Relaxed surfaces of Gd2O3 (C2/m)

Miller indices refer to the conventional cell with roughly a = 14.1 Å, b = 3.6 Å, c = 8.8 Å, beta = 100.1°. A slab's termination, or an adsorbate's site, needn't be the most stable one. Unless it was free, the lattice is the bulk crystal's, which may come from another functional.

A (20-1) slab (12 Gd and 18 O atoms), relaxed in r2SCAN+rVV10:
30
Lattice="3.5567 0 0 1.7784 10.2142 0 0 0 26.0061" pbc="T T F"
O 3.557 4.249 7.754
O 1.778 7.648 7.782
Gd 1.778 5.411 8.395
Gd 3.557 8.658 8.606
O 1.778 0.852 8.703
Gd 3.557 2.254 8.862
O 1.778 3.685 9.928
O 3.557 6.511 9.998
O 1.778 9.254 10.237
O 3.557 1.795 11.198
Gd 1.778 0.348 11.334
Gd 3.557 4.138 11.474
Gd 1.778 7.369 11.49
O 1.778 5.317 12.316
O 3.557 8.397 12.429
O 1.778 0.664 13.577
O 3.557 3.744 13.69
Gd 3.557 1.693 14.516
Gd 1.778 4.923 14.532
Gd 3.557 8.714 14.672
O 1.778 7.266 14.808
O 1.778 10.021 15.769
O 1.778 2.55 16.009
O 3.557 5.376 16.078
Gd 1.778 6.807 17.144
O 3.557 8.209 17.303
Gd 1.778 0.403 17.4
Gd 3.557 3.65 17.611
O 3.557 1.413 18.224
O 1.778 4.813 18.252

A (401) slab (24 Gd and 36 O atoms), relaxed in r2SCAN+rVV10:
60
Lattice="3.5567 0 0 -1.7784 19.9086 0 0 0 27.1566" pbc="T T F"
O 0 14.23 8.016
O 0 0.78 8.171
O 1.778 7.681 8.465
O 0 11.217 8.479
Gd 1.778 12.997 8.638
Gd 0 6.444 8.93
Gd 0 19.691 8.985
O 1.778 4.653 9.079
Gd 0 2.87 9.219
Gd 1.778 9.807 9.221
Gd 0 16.009 9.31
O 1.778 17.731 9.342
O 1.778 1.781 9.965
O 1.778 14.841 9.987
O 0 9.214 10.554
O 1.778 11.943 10.799
O 0 6.206 11.065
O 0 19.346 11.305
O 0 3.31 11.443
Gd 1.778 18.034 11.741
Gd 1.778 4.881 11.767
O 0 16.331 11.861
Gd 0 11.204 11.993
Gd 1.778 1.622 12.21
Gd 1.778 14.466 12.155
Gd 0 7.978 12.483
O 1.778 9.565 12.789
O 0 13.343 12.791
O 1.778 6.672 13.191
O 0 1.036 13.446
O 1.778 3.612 13.71
O 1.778 17.885 13.965
O 0 11.214 14.365
O 1.778 14.992 14.368
Gd 0 16.579 14.674
Gd 0 3.027 14.947
Gd 1.778 10.092 15.002
Gd 0 13.353 15.164
O 0 8.226 15.293
Gd 1.778 6.523 15.416
Gd 1.778 19.676 15.39
O 1.778 1.34 15.713
O 0 5.211 15.851
O 0 18.352 16.091
O 1.778 12.613 16.356
O 0 15.343 16.603
O 0 2.867 17.191
O 1.778 9.715 17.169
O 1.778 6.826 17.813
Gd 0 8.548 17.847
Gd 1.778 1.779 17.938
Gd 1.778 14.749 17.936
O 1.778 19.904 18.077
Gd 0 4.866 18.172
Gd 0 18.113 18.228
Gd 1.778 11.559 18.519
O 0 13.339 18.677
O 1.778 16.876 18.691
O 1.778 3.869 18.986
O 0 10.327 19.14

A (40-1) slab (18 Gd and 27 O atoms), relaxed in r2SCAN+rVV10:
45
Lattice="3.5567 0 0 1.7784 17.6574 0 0 0 25.3218" pbc="T T F"
O 3.557 5.143 7.777
Gd 1.778 6.398 8.195
Gd 1.778 15.923 8.173
O 3.557 17.111 8.203
O 1.778 11.041 8.62
O 1.778 13.901 8.913
O 3.557 7.788 9.2
Gd 3.557 12.291 9.183
Gd 3.557 3.664 9.524
O 1.778 2.367 9.834
O 1.778 5.339 10.03
Gd 1.778 9.363 10.04
O 1.778 16.478 10.242
Gd 1.778 0.195 10.495
O 3.557 10.525 10.844
O 3.557 13.295 11.216
Gd 3.557 6.383 11.384
Gd 1.778 14.627 11.557
O 1.778 7.756 11.711
O 3.557 1.148 11.848
O 3.557 4.066 11.808
Gd 1.778 2.831 12.502
O 3.557 16.064 12.661
Gd 3.557 11.638 12.818
O 1.778 10.403 13.513
O 1.778 13.322 13.474
O 3.557 6.714 13.609
Gd 1.778 17.5 13.765
Gd 1.778 8.087 13.937
O 1.778 1.174 14.106
O 1.778 3.945 14.477
Gd 3.557 14.275 14.826
O 1.778 15.649 15.079
Gd 3.557 5.107 15.28
O 3.557 9.131 15.291
O 3.557 12.104 15.49
Gd 1.778 10.806 15.798
Gd 1.778 2.18 16.138
O 1.778 6.682 16.121
O 3.557 0.571 16.408
O 3.557 3.43 16.701
Gd 3.557 8.071 17.126
O 3.557 15.018 17.119
Gd 1.778 16.206 17.148
O 1.778 9.326 17.544

A (20-1) slab (18 Gd and 27 O atoms), relaxed in r2SCAN+rVV10 with the first 19 atoms held:
45
Lattice="3.5567 0 0 1.7784 10.2142 0 0 0 31.9151" pbc="T T F"
O 1.778 5.281 12.287
O 3.557 8.427 12.407
O 1.778 0.635 13.599
O 3.557 3.78 13.719
Gd 3.557 1.686 14.452
Gd 1.778 4.96 14.526
O 1.778 7.284 14.674
Gd 3.557 8.692 14.669
O 1.778 10.051 15.795
O 1.778 2.636 15.958
O 3.557 5.436 16.12
Gd 1.778 6.794 17.246
O 3.557 8.203 17.241
Gd 1.778 0.312 17.389
Gd 3.557 3.586 17.463
O 3.557 1.492 18.196
O 1.778 4.638 18.316
O 1.778 7.06 19.508
O 3.557 10.205 19.628
O 3.557 4.226 7.771
O 1.778 7.62 7.788
Gd 1.778 5.392 8.413
Gd 3.557 8.621 8.624
O 1.778 0.832 8.737
Gd 3.557 2.238 8.877
O 1.778 3.645 9.931
O 3.557 6.493 10.01
O 1.778 9.229 10.24
Gd 1.778 0.326 11.329
O 3.557 1.779 11.258
Gd 3.557 4.123 11.478
Gd 1.778 7.364 11.53
Gd 3.557 1.15 20.437
Gd 3.557 8.122 20.385
Gd 1.778 4.946 20.586
O 3.557 3.493 20.657
O 3.557 6.257 21.675
O 1.778 8.993 21.905
O 1.778 1.628 21.984
Gd 3.557 3.034 23.038
O 1.778 4.44 23.178
Gd 1.778 6.865 23.291
Gd 3.557 10.094 23.502
O 3.557 1.046 24.144
O 3.557 7.867 24.127

A (11-2) slab (24 Gd and 36 O atoms), relaxed in r2SCAN+rVV10:
60
Lattice="7.2413 0 0 -3.2068 10.7943 0 0 0 26.1075" pbc="T T F"
O 3.172 5.038 8.046
O 1.976 1.304 8.167
O -2.329 8.553 8.212
Gd 3.115 7.22 8.571
Gd 1.637 3.48 8.692
Gd -2.913 10.677 8.675
O 2.249 9.734 8.823
O 6.145 2.053 9.046
O -0.037 5.327 9.111
Gd 3.965 0.751 9.168
Gd 5.118 4.293 9.184
Gd -0.698 7.652 9.447
O 3.498 2.899 9.76
O 4.676 6.441 9.858
O -0.312 9.763 10.188
O 1.797 7.246 10.388
O 1.109 3.319 10.895
O -3.153 10.666 10.854
Gd 2.061 9.364 11.214
Gd 6.619 1.956 11.343
Gd 0.661 5.478 11.415
O 4.568 0.929 11.491
O 5.452 4.164 11.647
O -0.83 7.376 11.806
Gd 3.073 2.842 11.936
Gd 4.329 6.403 12.033
Gd -1.485 9.793 12.129
O 2.636 5.03 12.442
O 3.763 8.501 12.499
O 2.023 1.075 12.951
O 0.851 9.347 13.156
O 6.352 1.921 13.608
O 0.237 5.392 13.665
Gd 4.359 0.629 13.979
Gd 5.787 4.019 14.076
Gd -0.199 7.58 14.172
O 3.703 3.046 14.302
O 4.664 6.258 14.461
O -1.694 9.494 14.616
Gd 2.212 4.944 14.692
Gd 3.497 8.466 14.765
Gd 0.813 1.058 14.893
O 1.765 7.103 15.213
O 2.82 10.55 15.253
O 1.075 3.176 15.718
O 3.188 0.659 15.921
O 5.439 3.981 16.25
O -0.624 7.523 16.348
Gd 3.573 2.77 16.662
Gd 4.997 6.129 16.924
Gd -1.091 9.671 16.94
O 2.911 5.094 16.996
O 3.969 8.369 17.061
O 0.625 0.688 17.284
Gd 1.237 6.942 17.416
Gd 2.58 10.54 17.433
Gd -0.241 3.202 17.536
O 5.203 1.869 17.896
O 0.897 9.119 17.941
O -0.297 5.384 18.062

A (110) slab (24 Gd and 36 O atoms), relaxed in r2SCAN+rVV10 with the first 28 atoms held:
60
Lattice="7.2413 0 0 -1.4598 8.6063 0 0 0 30.0429" pbc="T T F"
O 0.896 2.353 12.019
O 0.529 8.261 12.18
O 1.429 5.279 12.28
Gd 2.524 7.302 12.645
Gd 3.784 4.278 12.834
O 5.49 2.817 13.204
O 4.908 8.458 13.299
O 5.785 5.493 13.394
Gd 0.251 4.031 13.764
Gd 1.511 1.008 13.953
O 2.606 3.03 14.318
O 3.506 0.049 14.418
O 3.139 5.957 14.579
Gd 5.2 1.397 14.906
Gd 5.203 6.765 15.137
O 0.022 2.205 15.464
O -0.345 8.112 15.625
O 0.555 5.131 15.725
Gd 1.65 7.154 16.089
Gd 2.91 4.13 16.279
O 4.617 2.668 16.649
O 4.034 8.31 16.744
O 4.912 5.345 16.839
Gd -0.623 3.883 17.209
Gd 0.637 0.86 17.398
O 1.732 2.882 17.763
O 1.172 8.508 17.863
O 2.265 5.808 18.024
O 4.917 6.374 8.071
Gd -0.251 7.169 8.526
O 2.84 0.088 8.615
O 1.782 5.877 8.854
Gd 3.225 7.474 9.103
Gd 4.825 4.599 9.457
O 6.449 3.134 9.747
O 0.202 0.001 10.033
O -0.613 5.745 10.14
Gd 1.119 4.337 10.324
Gd 2.382 1.128 10.516
O 3.327 3.276 10.637
O 4.394 0.202 10.954
O 3.958 6.081 11.093
Gd 6.15 1.608 11.29
Gd 5.982 7.033 11.786
Gd 4.42 1.129 18.257
Gd 4.252 6.554 18.753
O 6.445 2.081 18.95
O -1.233 7.96 19.089
O -0.166 4.886 19.406
Gd 0.779 7.033 19.527
Gd 2.042 3.825 19.719
O 3.774 2.416 19.903
O 2.959 8.161 20.01
O 3.953 5.028 20.296
Gd 5.578 3.563 20.586
Gd -0.064 0.688 20.94
O 1.38 2.285 21.189
O 0.321 8.074 21.428
Gd 3.412 0.992 21.517
O 5.485 1.788 21.972

A (11-3) slab (30 Gd and 45 O atoms), relaxed in r2SCAN+rVV10:
75
Lattice="7.2413 0 0 3.161 13.1682 0 0 0 25.8662" pbc="T T F"
O 2.011 1.583 7.783
O 7.438 5.667 8.041
Gd 6.884 7.998 8.001
Gd 1.345 3.674 8.098
O 4.87 6.977 8.13
O 7.105 10.126 8.121
Gd 5.343 4.837 8.407
O 3.905 11.397 8.473
O 6.49 2.756 8.563
Gd 0.42 0.34 8.742
O 3.484 3.689 8.832
Gd 3.955 1.337 8.908
O 8.982 7.998 9.129
Gd 9.191 10.34 9.112
O 8.636 12.84 9.068
Gd 5.67 10.794 9.715
Gd 4.064 7.534 10.146
O 5.82 13.051 10.102
O 1.166 4.111 10.24
O 6.292 8.251 10.177
Gd 7.94 6.361 10.343
O 3.738 9.669 10.531
O 5.485 5.122 10.608
O 7.279 0.852 10.88
Gd 6.652 2.952 10.973
O 8.016 10.649 10.984
O 4.545 2.02 11.075
Gd 3.165 3.957 11.195
O 2.701 6.172 11.277
Gd 8.455 12.8 11.433
Gd 1.765 0.201 12.153
Gd 6.963 9.072 12.343
O 5.555 11.029 12.414
O 7.504 6.797 12.482
O 2.049 2.423 12.595
Gd 3.573 9.957 12.723
O 2.931 12.16 12.779
O 4.619 7.831 12.914
O 6.311 3.508 13.087
Gd 5.669 5.712 13.142
O 4.032 0.076 13.272
O 8.981 8.871 13.386
O 3.688 4.638 13.455
Gd 2.28 6.596 13.522
Gd 4.316 2.299 13.713
Gd 0.786 2.867 14.433
O 6.537 9.491 14.59
Gd 6.074 11.708 14.672
O 1.535 0.479 14.792
O 1.228 5.019 14.883
Gd 9.829 12.715 14.893
O 6.044 1.648 14.987
O 5.504 6.001 15.335
O 3.755 10.547 15.261
Gd 8.544 9.306 15.523
O 8.074 11.555 15.626
O 2.954 7.42 15.692
Gd 5.188 8.133 15.74
O 3.422 2.616 15.765
Gd 3.572 4.875 16.149
O 7.496 7.67 16.739
O 7.846 2.828 16.799
Gd 7.293 5.324 16.754
Gd 2.125 1.162 16.958
O 5.756 11.978 17.035
Gd 5.659 2.159 17.124
O 9.991 12.911 17.303
O 5.336 4.271 17.392
Gd 3.896 10.833 17.462
O 2.136 5.543 17.745
O 4.372 8.692 17.747
O 9.044 10 17.825
Gd 7.894 11.993 17.768
Gd 2.357 7.671 17.867
O 4.069 0.916 18.083

A (312) slab (30 Gd and 45 O atoms), relaxed in r2SCAN+rVV10:
75
Lattice="8.8168 0 0 3.1054 10.8239 0 0 0 26.419" pbc="T T F"
O 1.894 0.821 7.775
O 6.224 7.656 7.912
O 3.372 7.702 8.046
Gd 4.762 9.453 8.047
Gd 4.76 5.957 8.363
O 7.379 3.231 8.546
Gd 8.364 5.122 8.511
O 1.185 3.814 8.785
Gd 9.076 1.793 9.032
O 4.295 3.551 9.035
Gd 3.64 1.339 9.121
O 9.303 9.409 9.605
Gd 7.547 8.158 9.713
O 6.176 9.944 9.704
O 3.25 10.211 9.742
O 6.486 5.656 9.799
Gd 2.3 8.002 9.975
O 9.335 6.447 10.055
O 3.677 6.141 10.219
Gd 6.18 3.402 10.501
Gd 2.593 4.239 10.455
O 5.146 1.353 10.79
O 2.125 1.786 10.766
O 7.901 1.907 10.967
Gd 9.939 10.744 11.277
Gd 4.768 10.244 11.47
O 6.993 7.832 11.831
O 3.919 8.226 11.804
Gd 5.283 6.346 11.87
O 4.303 4.005 12.032
O 1.401 4.419 12.335
O 9.789 8.525 12.318
O 7.242 4.584 12.39
Gd 8.873 6.239 12.382
Gd 9.144 2.511 12.728
Gd 4.107 1.75 12.817
O -0.001 0 13.21
O 6.172 10.56 13.15
O 5.749 0.265 13.27
Gd 7.814 9.075 13.603
Gd 2.777 8.313 13.692
Gd 3.048 4.586 14.038
O 4.679 6.241 14.03
O 2.132 2.299 14.102
O 10.52 6.405 14.084
O 7.617 6.82 14.387
Gd 6.638 4.479 14.55
O 8.002 2.598 14.615
O 4.928 2.993 14.588
Gd 7.153 0.58 14.949
Gd 1.982 0.081 15.143
O 4.02 8.918 15.453
O 6.775 9.472 15.63
O 9.796 9.039 15.653
Gd 5.741 7.422 15.919
Gd 9.328 6.585 15.964
O 8.244 4.684 16.2
Gd 9.621 2.823 16.445
O 2.585 4.378 16.365
O 5.435 5.168 16.621
O 8.671 0.614 16.678
O 5.745 0.881 16.716
Gd 4.374 2.666 16.707
O 2.618 1.416 16.815
Gd 8.281 9.486 17.299
O 7.626 7.274 17.384
Gd 2.845 9.032 17.388
O 10.736 7.01 17.634
Gd 3.557 5.702 17.909
O 4.541 7.594 17.874
Gd 7.161 4.868 18.057
Gd 7.159 1.371 18.373
O 8.549 3.123 18.374
O 5.697 3.169 18.508
O 10.027 10.003 18.645

A (31-2) slab (30 Gd and 45 O atoms), relaxed in r2SCAN+rVV10:
75
Lattice="8.8168 0 0 3.3135 9.8241 0 0 0 27.4196" pbc="T T F"
Gd 2.47 6.131 7.805
O 4.032 7.526 8.071
O 10.103 7.967 8.155
Gd 8.27 9.497 8.327
O 3.72 1.457 8.429
O 7.32 7.561 8.621
O 0.797 1.37 8.905
Gd 11.834 9.316 8.936
O 6.611 1.263 9.012
Gd 5.113 3.071 9.054
O 3.892 4.978 9.058
O 9.94 5.203 9.332
Gd 8.655 3.214 9.569
O 6.717 4.544 9.622
Gd 5.584 6.755 9.582
Gd 9.046 7.113 10.211
Gd 2.508 1.022 10.315
O 4.791 8.759 10.614
O 7.863 9.46 10.558
O 10.691 8.81 10.764
O 1.494 2.914 11.069
Gd 2.798 4.706 11.091
O 4.516 2.789 11.162
Gd 6.348 0.828 11.393
O 7.633 2.639 11.472
O 7.275 6.674 11.504
O 10.472 6.431 11.9
Gd 6.472 4.583 11.981
O 4.495 5.983 11.964
Gd 3.329 8.098 12.292
Gd 6.93 8.611 12.628
O 2.275 0.811 12.858
Gd 9.253 2.4 13.006
O 8.214 0.282 13.296
O 5.18 0.455 13.253
Gd 3.91 2.291 13.534
O 8.123 4.332 13.53
O 2.36 4.109 13.71
O 5.414 3.886 13.89
Gd 9.627 5.927 13.884
O 5.324 7.936 14.124
O 8.357 7.763 14.168
Gd 4.284 5.818 14.414
O 11.262 7.406 14.563
Gd 9.921 9.431 14.792
Gd 1.392 0.12 15.127
Gd 7.065 3.634 15.439
O 3.066 1.787 15.52
O 9.043 2.235 15.455
O 6.264 1.543 15.917
O 5.905 5.578 15.948
Gd 7.189 7.39 16.027
Gd 1.923 3.512 16.328
O 9.022 5.429 16.257
O 3.227 5.304 16.351
O 6.16 9.232 16.656
O 3.244 9.283 16.807
O 8.987 8.582 16.862
Gd 11.029 7.195 17.105
Gd 4.492 1.105 17.209
Gd 7.953 1.463 17.838
O 6.82 3.674 17.798
Gd 4.883 5.004 17.851
O 3.598 3.015 18.088
O 9.646 3.239 18.361
Gd 8.425 5.147 18.365
O 6.926 6.954 18.408
O 3.923 6.848 18.515
Gd 5.016 8.726 18.483
O 6.217 0.657 18.799
O 9.817 6.76 18.991
Gd 8.58 8.545 19.092
O 3.434 0.25 19.266
O 0.689 0.692 19.35
Gd 2.251 2.087 19.614

A (100) slab (24 Gd and 36 O atoms), relaxed in r2SCAN+rVV10:
60
Lattice="7.1134 0 0 0 8.7292 0 0 0 29.2085" pbc="T T F"
O 0 1.036 8.042
O 3.557 3.537 8.031
O 0 3.871 8.145
Gd 1.656 2.497 8.434
Gd 5.457 2.497 8.434
O 1.795 6.727 9.515
O 5.319 6.727 9.515
Gd 3.557 5.081 9.657
Gd 0 5.269 9.823
Gd 0 8.447 9.777
O 1.965 0.946 10
O 5.148 0.946 10
Gd 3.557 8.09 10.396
O 1.769 3.833 10.47
O 5.344 3.833 10.47
O 3.557 6.205 11.833
O 0 0.568 11.977
Gd 1.773 2.002 11.998
Gd 5.341 2.002 11.998
O 0 6.191 12.008
O 3.557 0.578 12.245
O 3.557 3.392 12.817
Gd 1.783 5.153 12.809
Gd 5.33 5.153 12.809
O 0 3.365 12.9
Gd 0 8.198 13.978
O 1.802 6.887 14.238
O 5.311 6.887 14.238
Gd 3.557 8.243 14.168
O 1.734 1.209 14.606
O 5.379 1.209 14.606
Gd 3.557 2.907 15.045
O 1.802 4.26 14.973
O 5.312 4.26 14.973
Gd 0 2.948 15.232
O 0 7.783 16.31
Gd 1.783 5.995 16.402
Gd 5.33 5.995 16.402
O 3.557 7.756 16.395
O 3.557 1.84 16.965
Gd 1.773 0.417 17.214
Gd 5.34 0.417 17.214
O 0 1.85 17.233
O 0 4.956 17.204
O 3.557 4.941 17.376
O 1.769 7.313 18.74
O 5.344 7.313 18.74
Gd 3.557 3.058 18.816
O 1.965 1.472 19.211
O 5.148 1.472 19.211
Gd 0 2.7 19.434
Gd 0 5.879 19.388
Gd 3.557 6.066 19.555
O 1.795 4.421 19.696
O 5.318 4.421 19.696
Gd 1.656 8.651 20.777
Gd 5.457 8.651 20.777
O 0 7.277 21.066
O 0 1.382 21.169
O 3.557 7.61 21.18
